Relaxed structures from a DFT study of a vacancy of Be next to interstitial H in BeO (P63mc)

They can include metastable forms and reference structures, such as a clean host or a free molecule. Learned potentials proposed many of the starting structures, and made any amorphous part.

A periodic cell (Be149HO150, charge +1, net moment 2 μB), relaxed in r2SCAN:
300
Lattice="13.4541 0 0 -6.727 11.6516 0 0 0 13.1118" pbc="T T T"
Be -0.007 1.509 0.005
Be 2.696 1.549 0.012
Be 10.753 1.548 0.011
Be 5.384 1.553 0.004
Be 8.068 1.552 0.004
Be -1.388 3.901 0.005
Be 1.383 3.907 0.008
Be 4.049 3.889 0.006
Be 6.726 3.886 0.003
Be 9.404 3.886 0.006
Be -2.701 6.222 0.007
Be -0.002 6.222 0.011
Be 2.701 6.224 0.006
Be 5.385 6.217 0.003
Be 8.069 6.216 0.003
Be -4.039 8.544 0.004
Be -1.346 8.548 0.005
Be 1.345 8.548 0.004
Be 4.037 8.544 0.003
Be 6.726 8.542 0.003
Be -5.381 10.864 0.007
Be -2.689 10.874 0.005
Be -0.001 10.875 0.003
Be 2.686 10.873 0.004
Be 5.376 10.863 0.006
O -0.003 1.549 1.658
O 2.69 1.554 1.653
O 5.38 1.554 1.651
O 8.07 1.553 1.652
O 10.76 1.552 1.654
O -1.351 3.885 1.658
O 1.345 3.884 1.653
O 4.035 3.884 1.651
O 6.725 3.884 1.651
O 9.415 3.884 1.652
O -2.692 6.215 1.652
O -0.001 6.215 1.653
O 2.689 6.214 1.651
O 5.381 6.214 1.651
O 8.071 6.215 1.651
O -4.037 8.545 1.652
O -1.347 8.545 1.652
O 1.344 8.544 1.651
O 4.035 8.544 1.651
O 6.726 8.545 1.651
O -5.382 10.874 1.652
O -2.692 10.875 1.652
O -0.002 10.875 1.652
O 2.689 10.874 1.652
O 5.379 10.873 1.652
Be 1.352 0.77 2.191
Be 4.04 0.774 2.189
Be 6.726 0.776 2.188
Be 9.411 0.773 2.189
Be 12.097 0.769 2.191
Be -0.004 3.105 2.193
Be 2.7 3.102 2.191
Be 5.384 3.106 2.188
Be 8.068 3.106 2.188
Be 10.75 3.102 2.191
Be -1.349 5.448 2.191
Be 1.345 5.45 2.191
Be 4.038 5.439 2.188
Be 6.726 5.438 2.188
Be 9.414 5.439 2.189
Be -2.693 7.771 2.189
Be -0.001 7.774 2.189
Be 2.69 7.771 2.188
Be 5.381 7.768 2.188
Be 8.071 7.768 2.188
Be -4.035 10.096 2.189
Be -1.346 10.099 2.188
Be 1.343 10.099 2.188
Be 4.032 10.096 2.188
Be 6.725 10.095 2.189
O 1.344 0.777 3.837
O 4.035 0.777 3.837
O 6.725 0.777 3.837
O 9.416 0.776 3.837
O 12.107 0.777 3.837
O -0.001 3.107 3.836
O 2.69 3.108 3.836
O 5.381 3.107 3.836
O 8.071 3.107 3.837
O 10.762 3.107 3.837
O -1.347 5.437 3.837
O 1.345 5.437 3.836
O 4.036 5.438 3.835
O 6.726 5.438 3.837
O 9.417 5.438 3.837
O -2.692 7.768 3.837
O -0.001 7.768 3.837
O 2.69 7.768 3.836
O 5.381 7.768 3.837
O 8.072 7.768 3.837
O -4.037 10.098 3.837
O -1.347 10.098 3.837
O 1.344 10.098 3.837
O 4.035 10.098 3.837
O 6.726 10.098 3.837
Be -0.002 1.551 4.369
Be 2.693 1.552 4.368
Be 5.382 1.553 4.371
Be 8.07 1.553 4.371
Be 10.758 1.551 4.369
Be -1.349 3.885 4.369
Be 1.346 3.885 4.369
Be 4.04 3.886 4.369
Be 6.726 3.885 4.371
Be 9.413 3.885 4.37
Be -2.695 6.216 4.37
Be -0.002 6.218 4.368
Be 2.694 6.217 4.369
Be 5.383 6.216 4.371
Be 8.07 6.215 4.371
Be -4.038 8.544 4.372
Be -1.347 8.546 4.372
Be 1.345 8.546 4.371
Be 4.036 8.545 4.371
Be 6.726 8.543 4.371
Be -5.382 10.871 4.37
Be -2.691 10.874 4.372
Be -0.001 10.875 4.372
Be 2.688 10.874 4.371
Be 5.38 10.871 4.37
O -0.001 1.555 6.022
O 2.69 1.554 6.02
O 5.38 1.554 6.022
O 8.071 1.553 6.022
O 10.761 1.553 6.019
O -1.345 3.883 6.022
O 1.345 3.884 6.023
O 4.037 3.885 6.019
O 6.727 3.884 6.022
O 9.417 3.884 6.021
O -2.691 6.214 6.022
O -0.001 6.215 6.02
O 2.691 6.215 6.019
O 5.382 6.215 6.022
O 8.072 6.215 6.022
O -4.037 8.545 6.023
O -1.346 8.545 6.023
O 1.344 8.545 6.022
O 4.036 8.545 6.022
O 6.727 8.545 6.022
O -5.383 10.876 6.022
O -2.692 10.875 6.023
O -0.001 10.875 6.022
O 2.689 10.875 6.022
O 5.381 10.875 6.021
Be 1.347 0.775 6.546
Be 12.103 0.774 6.546
Be -0.002 3.107 6.54
Be 2.699 3.106 6.542
Be 10.757 3.105 6.546
Be -1.347 5.441 6.546
Be 1.347 5.446 6.542
Be 4.039 0.775 6.554
Be 6.726 0.776 6.555
Be 9.413 0.775 6.554
Be 5.384 3.107 6.553
Be 8.07 3.106 6.554
Be 4.039 5.44 6.552
Be 6.727 5.438 6.555
Be 9.415 5.438 6.554
Be -2.692 7.77 6.554
Be -0.001 7.772 6.554
Be 2.691 7.771 6.553
Be 5.382 7.769 6.555
Be 8.072 7.768 6.555
Be -4.036 10.098 6.554
Be -1.346 10.099 6.555
Be 1.344 10.099 6.555
Be 4.033 10.098 6.554
Be 6.726 10.097 6.554
O 1.346 0.78 8.204
O 4.034 0.778 8.208
O 6.725 0.777 8.207
O 9.415 0.776 8.207
O 12.103 0.778 8.201
O 0.003 3.11 8.217
O 2.694 3.108 8.2
O 5.382 3.108 8.206
O 8.072 3.107 8.207
O 10.761 3.103 8.201
O -1.343 5.437 8.205
O 1.347 5.441 8.2
O 4.037 5.438 8.207
O 6.728 5.438 8.207
O 9.419 5.436 8.207
O -2.691 7.767 8.208
O -0.001 7.767 8.208
O 2.691 7.769 8.206
O 5.382 7.769 8.207
O 8.072 7.768 8.208
O -4.038 10.099 8.208
O -1.347 10.098 8.208
O 1.344 10.098 8.207
O 4.035 10.099 8.207
O 6.726 10.101 8.207
Be 10.755 1.55 8.737
Be -0.008 1.552 8.708
Be 2.695 1.552 8.734
Be 5.383 1.553 8.739
Be 8.069 1.553 8.74
Be -1.351 3.879 8.709
Be 1.358 3.892 8.665
Be 4.046 3.887 8.733
Be 6.728 3.885 8.738
Be 9.413 3.884 8.735
Be -2.694 6.215 8.734
Be 0 6.22 8.734
Be 2.698 6.222 8.733
Be 5.385 6.217 8.739
Be 8.071 6.215 8.739
Be -4.038 8.544 8.738
Be -1.347 8.546 8.739
Be 1.345 8.547 8.739
Be 4.038 8.546 8.738
Be 6.727 8.544 8.739
Be -5.383 10.872 8.734
Be -2.69 10.874 8.739
Be -0.001 10.875 8.74
Be 2.687 10.874 8.74
Be 5.378 10.872 8.735
O -0.009 1.424 10.359
O 2.692 1.557 10.395
O 5.381 1.554 10.393
O 8.069 1.552 10.393
O 10.756 1.55 10.395
O -1.462 3.942 10.359
O 1.396 3.914 10.366
O 4.039 3.885 10.391
O 6.728 3.885 10.392
O 9.411 3.883 10.392
O -2.691 6.213 10.392
O 0.003 6.214 10.395
O 2.692 6.217 10.391
O 5.382 6.215 10.392
O 8.074 6.215 10.393
O -4.037 8.545 10.392
O -1.346 8.545 10.394
O 1.345 8.545 10.393
O 4.037 8.546 10.392
O 6.728 8.546 10.393
O -5.383 10.876 10.391
O -2.691 10.875 10.394
O -0.002 10.875 10.393
O 2.687 10.874 10.393
O 5.377 10.87 10.391
H 0.592 3.449 10.66
Be 4.048 0.771 10.929
Be 6.726 0.774 10.928
Be 9.405 0.77 10.929
Be 12.074 0.769 10.946
Be 2.751 3.082 10.945
Be 5.392 3.106 10.928
Be 8.063 3.1 10.931
Be 10.739 3.082 10.946
Be 4.045 5.443 10.929
Be 6.728 5.439 10.928
Be 9.412 5.437 10.931
Be 1.353 5.503 10.945
Be -2.688 7.779 10.933
Be 0 7.782 10.929
Be 2.694 7.778 10.927
Be 5.382 7.769 10.928
Be 8.071 7.768 10.929
Be -4.026 10.096 10.933
Be -1.343 10.1 10.929
Be 1.342 10.099 10.928
Be 4.025 10.094 10.931
Be 6.723 10.094 10.931
Be 1.376 0.772 10.953
Be -1.335 5.467 10.953
O 1.347 0.776 12.583
O 4.034 0.778 12.578
O 6.725 0.776 12.578
O 9.415 0.776 12.579
O 12.101 0.772 12.582
O 2.693 3.108 12.575
O 5.381 3.108 12.577
O 8.069 3.106 12.578
O 10.755 3.104 12.582
O -1.347 5.441 12.583
O 1.347 5.44 12.575
O 4.036 5.438 12.578
O 6.727 5.438 12.578
O 9.417 5.437 12.578
O -2.692 7.769 12.578
O -0.001 7.767 12.578
O 2.69 7.768 12.577
O 5.381 7.768 12.578
O 8.072 7.768 12.578
O -4.036 10.098 12.578
O -1.347 10.098 12.578
O 1.343 10.097 12.578
O 4.033 10.097 12.578
O 6.726 10.099 12.578
O -0.01 3.102 12.733

A periodic cell (Be149HO150, net moment 1 μB), relaxed in r2SCAN:
300
Lattice="13.4541 0 0 -6.727 11.6516 0 0 0 13.1118" pbc="T T T"
Be 5.382 1.554 -0.001
Be 8.071 1.554 -0.001
Be -1.345 3.884 0
Be 1.344 3.884 0
Be 4.035 3.884 0
Be 6.726 3.883 0
Be 9.418 3.884 0
Be -2.689 6.215 0
Be -0.001 6.214 0
Be 2.688 6.215 0
Be 5.378 6.208 0.002
Be 8.075 6.208 0.002
Be -1.344 8.545 0.001
Be 1.342 8.545 0.001
Be 6.726 8.509 0.005
Be -4.029 8.551 0.002
Be 4.028 8.551 0.002
Be -2.683 10.877 0
Be -0.001 10.876 0.002
Be 2.682 10.877 0
O -0.001 1.555 1.653
O 2.692 1.556 1.652
O 5.382 1.555 1.652
O 8.071 1.555 1.652
O 10.761 1.556 1.652
O -1.346 3.885 1.652
O 1.345 3.885 1.652
O 4.036 3.886 1.651
O 6.726 3.886 1.651
O 9.416 3.886 1.651
O -2.691 6.214 1.651
O -0.001 6.214 1.652
O 2.69 6.214 1.651
O 5.38 6.216 1.65
O 8.072 6.216 1.65
O -4.036 8.544 1.652
O -1.345 8.545 1.652
O 1.344 8.545 1.652
O 4.034 8.544 1.652
O 6.726 8.541 1.655
O -5.377 10.878 1.658
O -2.689 10.876 1.653
O -0.001 10.876 1.653
O 2.687 10.876 1.653
O 5.376 10.878 1.658
Be 1.346 0.786 2.187
Be 4.037 0.779 2.186
Be 6.726 0.778 2.187
Be 9.416 0.779 2.186
Be 12.107 0.786 2.187
Be -0.001 3.109 2.186
Be 2.69 3.109 2.186
Be 5.381 3.108 2.186
Be 8.072 3.108 2.186
Be 10.762 3.109 2.186
Be -1.345 5.437 2.186
Be 1.344 5.437 2.186
Be 4.033 5.437 2.186
Be 6.726 5.437 2.186
Be 9.419 5.436 2.186
Be -2.688 7.767 2.186
Be -0.001 7.767 2.187
Be 2.687 7.767 2.186
Be 5.372 7.765 2.189
Be 8.08 7.765 2.189
Be -4.029 10.098 2.188
Be -1.344 10.099 2.187
Be 1.343 10.099 2.187
Be 4.028 10.098 2.187
Be 6.726 10.104 2.188
O 1.345 0.777 3.837
O 4.036 0.778 3.837
O 6.726 0.778 3.837
O 9.417 0.778 3.837
O 12.108 0.777 3.837
O -0.001 3.107 3.837
O 2.69 3.108 3.837
O 5.381 3.108 3.837
O 8.072 3.108 3.837
O 10.762 3.108 3.837
O -1.346 5.437 3.837
O 1.345 5.437 3.837
O 4.035 5.438 3.836
O 6.726 5.438 3.835
O 9.417 5.438 3.836
O -2.691 7.767 3.836
O -0.001 7.767 3.837
O 2.69 7.767 3.836
O 5.381 7.768 3.836
O 8.072 7.768 3.836
O -4.036 10.098 3.836
O -1.346 10.098 3.837
O 1.344 10.098 3.837
O 4.035 10.098 3.836
O 6.726 10.098 3.835
Be -0.001 1.554 4.373
Be 2.691 1.554 4.373
Be 5.381 1.554 4.372
Be 8.072 1.554 4.372
Be 10.762 1.554 4.373
Be -1.346 3.883 4.372
Be 1.345 3.883 4.372
Be 4.035 3.883 4.372
Be 6.726 3.883 4.371
Be 9.418 3.883 4.372
Be -2.69 6.214 4.371
Be -0.001 6.214 4.372
Be 2.689 6.214 4.371
Be 5.38 6.212 4.37
Be 8.072 6.212 4.37
Be -4.034 8.545 4.371
Be -1.345 8.545 4.372
Be 1.344 8.545 4.372
Be 4.033 8.545 4.371
Be 6.726 8.546 4.372
Be -5.381 10.876 4.374
Be -2.69 10.876 4.372
Be -0.001 10.876 4.372
Be 2.688 10.876 4.372
Be 5.38 10.876 4.374
O -0.001 1.552 6.022
O 2.69 1.553 6.022
O 5.381 1.554 6.022
O 8.072 1.554 6.022
O 10.762 1.553 6.022
O -1.346 3.883 6.022
O 1.345 3.883 6.022
O 4.035 3.884 6.022
O 6.726 3.884 6.021
O 9.417 3.884 6.022
O -2.691 6.213 6.021
O -0.001 6.213 6.022
O 2.69 6.213 6.021
O 5.381 6.213 6.019
O 8.072 6.213 6.019
O -4.036 8.543 6.019
O -1.346 8.544 6.021
O 1.344 8.544 6.021
O 4.034 8.543 6.019
O 6.726 8.545 6.023
O -5.383 10.874 6.022
O -2.691 10.875 6.021
O -0.001 10.875 6.021
O 2.69 10.875 6.021
O 5.381 10.874 6.022
Be 5.376 7.766 6.547
Be 8.076 7.766 6.547
Be 1.345 0.776 6.562
Be 4.035 0.776 6.559
Be 6.726 0.777 6.558
Be 9.418 0.776 6.559
Be 12.108 0.776 6.562
Be -0.001 3.105 6.559
Be 2.689 3.105 6.558
Be 5.38 3.106 6.557
Be 8.072 3.106 6.557
Be 10.763 3.105 6.558
Be -1.345 5.436 6.557
Be 1.344 5.436 6.557
Be 4.034 5.436 6.555
Be 6.726 5.436 6.554
Be 9.419 5.436 6.555
Be -2.69 7.767 6.556
Be -0.001 7.767 6.556
Be 2.688 7.767 6.556
Be -4.037 10.099 6.559
Be -1.346 10.098 6.557
Be 1.344 10.098 6.557
Be 4.035 10.099 6.559
Be 6.726 10.105 6.563
O 1.344 0.778 8.205
O 4.036 0.776 8.208
O 6.726 0.777 8.207
O 9.417 0.776 8.208
O 12.108 0.778 8.205
O -0.001 3.107 8.208
O 2.691 3.108 8.207
O 5.381 3.108 8.207
O 8.071 3.108 8.207
O 10.762 3.108 8.207
O -1.346 5.436 8.207
O 1.345 5.436 8.207
O 4.035 5.437 8.206
O 6.726 5.438 8.206
O 9.417 5.437 8.206
O -2.69 7.765 8.206
O -0.001 7.766 8.206
O 2.688 7.765 8.206
O 5.379 7.765 8.199
O 8.074 7.765 8.199
O -4.031 10.092 8.202
O -1.344 10.096 8.205
O 1.342 10.096 8.205
O 4.03 10.092 8.202
O 6.726 10.093 8.217
Be -0.001 1.547 8.748
Be 2.688 1.551 8.748
Be 5.38 1.553 8.743
Be 8.072 1.552 8.743
Be 10.765 1.551 8.748
Be -1.345 3.881 8.743
Be 1.344 3.881 8.743
Be 4.034 3.882 8.741
Be 6.726 3.882 8.741
Be 9.418 3.882 8.741
Be -2.689 6.213 8.741
Be -0.001 6.213 8.741
Be 2.688 6.213 8.741
Be 5.379 6.211 8.736
Be 8.074 6.211 8.736
Be -4.031 8.548 8.738
Be -1.344 8.545 8.741
Be 1.343 8.545 8.741
Be 4.03 8.548 8.738
Be 6.726 8.543 8.672
Be -2.69 10.873 8.745
Be -0.001 10.874 8.742
Be 2.689 10.873 8.745
Be -5.38 10.873 8.777
Be 5.378 10.874 8.778
O -0.001 1.55 10.394
O 2.7 1.568 10.394
O 5.384 1.558 10.393
O 8.068 1.558 10.393
O 10.753 1.568 10.394
O -1.346 3.884 10.393
O 1.344 3.884 10.393
O 4.038 3.889 10.392
O 6.726 3.889 10.392
O 9.415 3.889 10.392
O -2.69 6.214 10.393
O -0.001 6.213 10.392
O 2.689 6.214 10.393
O 5.381 6.22 10.392
O 8.072 6.22 10.392
O -4.031 8.541 10.392
O -1.343 8.542 10.392
O 1.341 8.542 10.392
O 4.029 8.541 10.392
O 6.726 8.504 10.367
O -5.274 10.916 10.377
O -2.665 10.875 10.393
O -0.001 10.875 10.393
O 2.663 10.875 10.393
O 5.273 10.915 10.377
H 6.724 9.458 10.614
Be 1.34 0.75 10.922
Be 12.112 0.749 10.921
Be 4.036 0.778 10.923
Be 6.726 0.778 10.926
Be 9.417 0.778 10.923
Be -0.001 3.097 10.925
Be 2.69 3.107 10.926
Be 5.381 3.108 10.926
Be 8.072 3.108 10.926
Be 10.763 3.107 10.926
Be -1.344 5.434 10.926
Be 1.343 5.434 10.926
Be 4.031 5.435 10.925
Be 6.726 5.437 10.927
Be 9.422 5.435 10.925
Be -2.683 7.768 10.926
Be -0.001 7.765 10.926
Be 2.682 7.768 10.926
Be 5.333 7.754 10.937
Be 8.119 7.754 10.937
Be -4.034 10.114 10.923
Be -1.34 10.099 10.927
Be 1.338 10.099 10.927
Be 4.033 10.114 10.923
O 1.349 0.783 12.583
O 4.038 0.778 12.579
O 6.726 0.778 12.579
O 9.415 0.778 12.579
O 12.104 0.783 12.583
O -0.001 3.108 12.579
O 2.692 3.112 12.579
O 5.381 3.11 12.578
O 8.071 3.11 12.578
O 10.761 3.112 12.579
O -1.346 5.438 12.578
O 1.345 5.438 12.578
O 4.036 5.44 12.577
O 6.726 5.44 12.578
O 9.417 5.44 12.577
O -2.69 7.768 12.578
O -0.001 7.766 12.579
O 2.689 7.768 12.578
O 5.38 7.769 12.574
O 8.073 7.769 12.574
O -4.026 10.099 12.585
O -1.342 10.097 12.581
O 1.341 10.097 12.581
O 4.025 10.099 12.585
O 6.727 10.107 12.745
Be -0.001 1.554 13.109
Be 2.693 1.559 13.109
Be 10.76 1.559 13.109
Be -5.347 10.899 13.1
Be 5.346 10.899 13.1

A periodic cell (Be149HO150, charge -1), relaxed in r2SCAN:
300
Lattice="13.4541 0 0 -6.727 11.6516 0 0 0 13.1118" pbc="T T T"
Be 4.032 3.882 0
Be 6.726 3.884 0
Be 9.42 3.882 0
Be -2.691 6.215 0
Be -0.001 6.213 -0.001
Be 2.689 6.215 0
Be 5.38 6.218 0.005
Be 8.072 6.218 0.005
Be -1.347 8.546 0
Be 1.345 8.546 0
Be -4.039 8.556 0
Be 4.038 8.556 0
Be 6.726 8.577 0.016
Be -0.001 10.874 0
O -0.001 1.553 1.652
O 2.693 1.556 1.651
O 5.382 1.555 1.651
O 8.071 1.555 1.651
O 10.76 1.556 1.651
O -1.346 3.884 1.651
O 1.345 3.884 1.651
O 4.036 3.884 1.652
O 6.726 3.883 1.653
O 9.417 3.884 1.652
O -2.691 6.213 1.652
O -0.001 6.213 1.652
O 2.689 6.213 1.652
O 5.379 6.209 1.656
O 8.074 6.209 1.656
O -4.036 8.542 1.656
O -1.345 8.544 1.653
O 1.344 8.544 1.653
O 4.035 8.542 1.656
O 6.726 8.52 1.684
O -5.368 10.881 1.674
O -2.687 10.875 1.653
O -0.001 10.876 1.653
O 2.686 10.875 1.653
O 5.367 10.881 1.674
Be 1.345 0.77 2.182
Be 4.033 0.776 2.182
Be 6.726 0.777 2.184
Be 9.42 0.776 2.182
Be 12.107 0.77 2.182
Be -0.001 3.1 2.181
Be 2.689 3.103 2.182
Be 5.38 3.106 2.185
Be 8.072 3.106 2.185
Be 10.764 3.103 2.182
Be -1.346 5.435 2.184
Be 1.345 5.435 2.184
Be 4.035 5.436 2.186
Be 6.726 5.437 2.187
Be 9.418 5.436 2.186
Be -2.694 7.769 2.185
Be -0.001 7.768 2.185
Be 2.692 7.769 2.185
Be 5.382 7.766 2.193
Be 8.07 7.766 2.193
Be -4.041 10.103 2.185
Be -1.347 10.1 2.184
Be 1.346 10.1 2.184
Be 4.04 10.103 2.185
Be 6.726 10.1 2.162
O 1.346 0.781 3.839
O 4.037 0.778 3.836
O 6.726 0.778 3.837
O 9.416 0.778 3.836
O 12.107 0.781 3.839
O -0.001 3.109 3.835
O 2.691 3.109 3.836
O 5.381 3.108 3.837
O 8.072 3.108 3.837
O 10.762 3.109 3.836
O -1.346 5.438 3.837
O 1.344 5.438 3.837
O 4.035 5.437 3.838
O 6.726 5.437 3.839
O 9.418 5.437 3.838
O -2.689 7.766 3.837
O -0.001 7.767 3.837
O 2.688 7.766 3.837
O 5.377 7.764 3.845
O 8.076 7.764 3.845
O -4.032 10.096 3.842
O -1.345 10.098 3.837
O 1.343 10.098 3.837
O 4.031 10.096 3.842
O 6.726 10.097 3.838
Be -0.001 1.553 4.37
Be 2.689 1.553 4.371
Be 5.38 1.553 4.371
Be 8.073 1.553 4.371
Be 10.764 1.553 4.371
Be -1.345 3.882 4.37
Be 1.344 3.882 4.37
Be 4.034 3.883 4.371
Be 6.726 3.884 4.372
Be 9.418 3.883 4.371
Be -2.691 6.214 4.371
Be -0.001 6.214 4.371
Be 2.689 6.214 4.371
Be 5.38 6.215 4.373
Be 8.073 6.215 4.373
Be -4.035 8.546 4.372
Be -1.346 8.545 4.371
Be 1.345 8.545 4.371
Be 4.034 8.546 4.372
Be 6.726 8.55 4.369
Be -5.385 10.875 4.368
Be -2.692 10.875 4.371
Be -0.001 10.875 4.371
Be 2.691 10.875 4.371
Be 5.383 10.875 4.368
O -0.001 1.558 6.016
O 2.694 1.557 6.019
O 5.382 1.556 6.022
O 8.071 1.556 6.022
O 10.759 1.557 6.019
O -1.347 3.885 6.021
O 1.345 3.885 6.021
O 4.036 3.886 6.022
O 6.726 3.885 6.023
O 9.416 3.886 6.022
O -2.691 6.214 6.022
O -0.001 6.214 6.022
O 2.69 6.214 6.022
O 5.381 6.213 6.024
O 8.072 6.213 6.024
O -4.035 8.542 6.02
O -1.345 8.545 6.021
O 1.344 8.545 6.021
O 4.033 8.542 6.02
O 6.726 8.546 6.023
O -5.381 10.877 6.018
O -2.688 10.877 6.019
O -0.001 10.876 6.02
O 2.687 10.877 6.019
O 5.38 10.877 6.018
Be 1.344 0.778 6.559
Be 4.034 0.777 6.56
Be 6.726 0.778 6.558
Be 9.419 0.777 6.56
Be 12.109 0.778 6.559
Be -0.001 3.105 6.559
Be 2.69 3.106 6.559
Be 5.38 3.107 6.558
Be 8.072 3.107 6.558
Be 10.763 3.106 6.559
Be -1.346 5.436 6.558
Be 1.345 5.436 6.558
Be 4.035 5.438 6.558
Be 6.726 5.439 6.558
Be 9.417 5.438 6.558
Be -2.692 7.769 6.558
Be -0.001 7.769 6.557
Be 2.69 7.769 6.558
Be 5.38 7.771 6.553
Be 8.073 7.771 6.553
Be -4.037 10.101 6.559
Be -1.347 10.1 6.558
Be 1.345 10.1 6.558
Be 4.036 10.101 6.559
Be 6.726 10.109 6.566
O 1.346 0.791 8.191
O 4.037 0.778 8.206
O 6.726 0.778 8.207
O 9.416 0.778 8.206
O 12.107 0.791 8.191
O -0.001 3.113 8.205
O 2.692 3.113 8.205
O 5.382 3.11 8.208
O 8.071 3.11 8.208
O 10.76 3.113 8.205
O -1.346 5.439 8.207
O 1.345 5.439 8.207
O 4.037 5.441 8.208
O 6.726 5.441 8.209
O 9.416 5.441 8.208
O -2.689 7.766 8.207
O -0.001 7.767 8.206
O 2.688 7.766 8.207
O 5.382 7.77 8.204
O 8.071 7.77 8.204
O -4.023 10.091 8.191
O -1.342 10.097 8.204
O 1.341 10.097 8.204
O 4.022 10.091 8.191
O 6.726 10.102 8.206
Be -0.001 1.546 8.745
Be 5.379 1.553 8.744
Be 8.074 1.553 8.744
Be -1.345 3.882 8.744
Be 1.344 3.882 8.744
Be 4.034 3.885 8.744
Be 6.726 3.886 8.744
Be 9.419 3.885 8.744
Be -2.69 6.217 8.744
Be -0.001 6.214 8.743
Be 2.689 6.217 8.744
Be 5.38 6.221 8.742
Be 8.072 6.221 8.742
Be -1.346 8.547 8.742
Be 1.344 8.547 8.742
Be -4.035 8.555 8.742
Be 4.033 8.555 8.742
Be 6.726 8.567 8.695
Be -2.694 10.873 8.749
Be -0.001 10.874 8.744
Be 2.693 10.873 8.749
Be 2.684 1.552 8.751
Be 10.769 1.552 8.751
Be -5.375 10.884 8.786
Be 5.373 10.884 8.786
O -5.265 10.924 10.344
O 5.264 10.924 10.344
O -0.001 1.552 10.385
O 2.704 1.576 10.392
O 5.386 1.56 10.392
O 8.067 1.56 10.392
O 10.748 1.576 10.392
O -1.346 3.886 10.392
O 1.344 3.886 10.392
O 4.039 3.893 10.393
O 6.726 3.891 10.394
O 9.413 3.893 10.393
O -2.69 6.215 10.394
O -0.001 6.214 10.393
O 2.689 6.215 10.394
O 5.382 6.224 10.395
O 8.07 6.224 10.395
O -4.031 8.541 10.391
O -1.342 8.543 10.392
O 1.341 8.543 10.392
O 4.029 8.541 10.391
O 6.726 8.517 10.379
O -2.658 10.876 10.392
O -0.001 10.876 10.393
O 2.657 10.876 10.392
H 6.726 9.46 10.699
Be 1.336 0.723 10.913
Be 12.117 0.723 10.913
Be 4.03 0.776 10.921
Be 6.726 0.778 10.926
Be 9.423 0.776 10.921
Be -0.001 3.088 10.923
Be 2.689 3.103 10.926
Be 5.38 3.109 10.927
Be 8.072 3.109 10.927
Be 10.763 3.103 10.926
Be -1.345 5.434 10.927
Be 1.344 5.434 10.927
Be 4.034 5.439 10.928
Be 6.726 5.443 10.932
Be 9.419 5.439 10.928
Be -2.689 7.774 10.928
Be -0.001 7.767 10.927
Be 2.688 7.774 10.928
Be -4.058 10.127 10.918
Be -1.344 10.102 10.928
Be 1.342 10.102 10.928
Be 4.056 10.127 10.918
Be 5.342 7.767 10.95
Be 8.11 7.767 10.95
O 1.345 0.774 12.579
O 4.037 0.777 12.577
O 6.726 0.777 12.578
O 9.416 0.777 12.577
O 12.108 0.774 12.579
O -0.001 3.106 12.577
O 2.691 3.109 12.58
O 5.381 3.108 12.579
O 8.071 3.108 12.579
O 10.762 3.109 12.58
O -1.346 5.437 12.579
O 1.344 5.437 12.579
O 4.035 5.437 12.579
O 6.726 5.438 12.581
O 9.417 5.437 12.579
O -2.689 7.766 12.58
O -0.001 7.766 12.579
O 2.687 7.766 12.58
O 5.376 7.763 12.582
O 8.077 7.763 12.582
O -4.028 10.094 12.581
O -1.342 10.096 12.582
O 1.341 10.096 12.582
O 4.027 10.094 12.581
O 6.726 10.075 12.715
Be -0.001 1.535 13.1
Be 2.679 1.543 13.103
Be 10.774 1.543 13.103
Be 5.377 1.551 13.109
Be 8.075 1.551 13.109
Be -1.344 3.878 13.109
Be 1.343 3.878 13.109
Be -5.419 10.849 13.084
Be 5.417 10.849 13.084
Be -2.7 10.872 13.107
Be 2.699 10.872 13.107
